Relaxed surfaces of Zn7Mg12Al2 (P-3)

Miller indices refer to the conventional cell with roughly a = 5.2 Å, c = 16.3 Å. A slab's termination, or an adsorbate's site, needn't be the most stable one. Unless it was free, the lattice is the bulk crystal's, which may come from another functional.

A (0001) slab (2 Al, 12 Mg and 7 Zn atoms), relaxed in RPBE:
21
Lattice="5.418 0 0 -2.709 4.6921 0 0 0 28.091" pbc="T T F"
Mg 3.632 0.037 7.047
Mg 0.925 1.528 7.047
Mg 3.57 3.127 7.047
Mg 0 3.128 9.51
Al 0 0 9.579
Mg 2.709 1.564 10.178
Zn 0.022 1.583 11.913
Zn -1.349 3.881 11.913
Zn 1.326 3.92 11.913
Mg 2.709 1.564 13.472
Zn 0 0 14.046
Mg 0 3.128 14.619
Zn 1.382 0.772 16.178
Zn 4.058 0.811 16.178
Zn 2.687 3.109 16.178
Mg 0 3.128 17.913
Al 0 0 18.512
Mg 2.709 1.564 18.581
Mg -0.861 1.565 21.044
Mg 1.784 3.164 21.044
Mg -0.923 4.655 21.044

A (0001) slab with Cl added as an adsorbate (2 Al, 1 Cl, 12 Mg and 7 Zn atoms), relaxed in RPBE with the first 15 atoms held:
22
Lattice="5.418 0 0 -2.709 4.6921 0 0 0 28.091" pbc="T T F"
Mg 3.632 0.037 5.797
Mg 0.925 1.528 5.797
Mg 3.57 3.127 5.797
Al 0 0 8.329
Mg 0 3.128 8.26
Mg 2.709 1.564 8.928
Zn 0.022 1.583 10.663
Zn -1.349 3.881 10.663
Zn 1.326 3.92 10.663
Mg 2.709 1.564 12.222
Zn 0 0 12.796
Mg 0 3.128 13.369
Zn 1.382 0.772 14.928
Zn 4.058 0.811 14.928
Zn 2.687 3.109 14.928
Mg 0.002 3.128 16.557
Al 0.001 0 17.276
Mg 2.714 1.563 17.301
Mg 0.841 1.601 19.68
Mg -1.741 3.166 19.686
Mg 0.906 4.621 19.691
Cl 0.009 0.004 21.554

A (0001) slab with Cl added as an adsorbate (2 Al, 1 Cl, 12 Mg and 7 Zn atoms), relaxed in RPBE with the first 15 atoms held:
22
Lattice="5.418 0 0 -2.709 4.6921 0 0 0 28.091" pbc="T T F"
Mg 3.632 0.037 5.797
Mg 0.925 1.528 5.797
Mg 3.57 3.127 5.797
Al 0 0 8.329
Mg 0 3.128 8.26
Mg 2.709 1.564 8.928
Zn 0.022 1.583 10.663
Zn -1.349 3.881 10.663
Zn 1.326 3.92 10.663
Mg 2.709 1.564 12.222
Zn 0 0 12.796
Mg 0 3.128 13.369
Zn 1.382 0.772 14.928
Zn 4.058 0.811 14.928
Zn 2.687 3.109 14.928
Mg 0 3.128 16.645
Al 0 0 17.307
Mg 2.709 1.564 17.32
Mg -0.867 1.594 19.762
Mg 1.762 3.144 19.762
Mg -0.895 4.646 19.762
Cl 2.709 1.564 21.642

A (0001) slab (2 Al, 12 Mg and 7 Zn atoms), relaxed in RPBE with the first 15 atoms held:
21
Lattice="5.418 0 0 -2.709 4.6921 0 0 0 28.091" pbc="T T F"
Mg 3.632 0.037 5.797
Mg 0.925 1.528 5.797
Mg 3.57 3.127 5.797
Al 0 0 8.329
Mg 0 3.128 8.26
Mg 2.709 1.564 8.928
Zn 0.022 1.583 10.663
Zn -1.349 3.881 10.663
Zn 1.326 3.92 10.663
Mg 2.709 1.564 12.222
Zn 0 0 12.796
Mg 0 3.128 13.369
Zn 1.382 0.772 14.928
Zn 4.058 0.811 14.928
Zn 2.687 3.109 14.928
Mg 0.001 3.128 16.662
Mg 2.71 1.563 17.329
Al -2.709 4.691 17.283
Mg 0.848 1.573 19.766
Mg -1.774 3.174 19.769
Mg 0.925 4.644 19.77

A (0001) slab with OH added as an adsorbate (2 Al, 1 H, 12 Mg, 1 O and 7 Zn atoms), relaxed in RPBE with the first 15 atoms held:
23
Lattice="5.418 0 0 -2.709 4.6921 0 0 0 28.091" pbc="T T F"
Mg 3.632 0.037 5.797
Mg 0.925 1.528 5.797
Mg 3.57 3.127 5.797
Al 0 0 8.329
Mg 0 3.128 8.26
Mg 2.709 1.564 8.928
Zn 0.022 1.583 10.663
Zn -1.349 3.881 10.663
Zn 1.326 3.92 10.663
Mg 2.709 1.564 12.222
Zn 0 0 12.796
Mg 0 3.128 13.369
Zn 1.382 0.772 14.928
Zn 4.058 0.811 14.928
Zn 2.687 3.109 14.928
Mg 0 3.128 16.597
Al -0.001 0.001 17.256
Mg 2.71 1.565 17.323
Mg -0.815 1.569 19.713
Mg 1.758 3.188 19.714
Mg -0.929 4.606 19.707
O -2.701 4.685 20.831
H -2.697 4.685 21.803

A (0001) slab with OH added as an adsorbate (2 Al, 1 H, 12 Mg, 1 O and 7 Zn atoms), relaxed in RPBE with the first 15 atoms held:
23
Lattice="5.418 0 0 -2.709 4.6921 0 0 0 28.091" pbc="T T F"
Mg 3.632 0.037 5.797
Mg 0.925 1.528 5.797
Mg 3.57 3.127 5.797
Al 0 0 8.329
Mg 0 3.128 8.26
Mg 2.709 1.564 8.928
Zn 0.022 1.583 10.663
Zn -1.349 3.881 10.663
Zn 1.326 3.92 10.663
Mg 2.709 1.564 12.222
Zn 0 0 12.796
Mg 0 3.128 13.369
Zn 1.382 0.772 14.928
Zn 4.058 0.811 14.928
Zn 2.687 3.109 14.928
Mg 0.017 3.137 16.68
Mg 2.725 1.569 17.296
Al 2.696 4.682 17.267
Mg -0.748 1.557 19.701
Mg 1.899 3.141 19.74
Mg -0.768 4.617 19.715
O 3.759 0.024 20.807
H 3.751 0.034 21.778
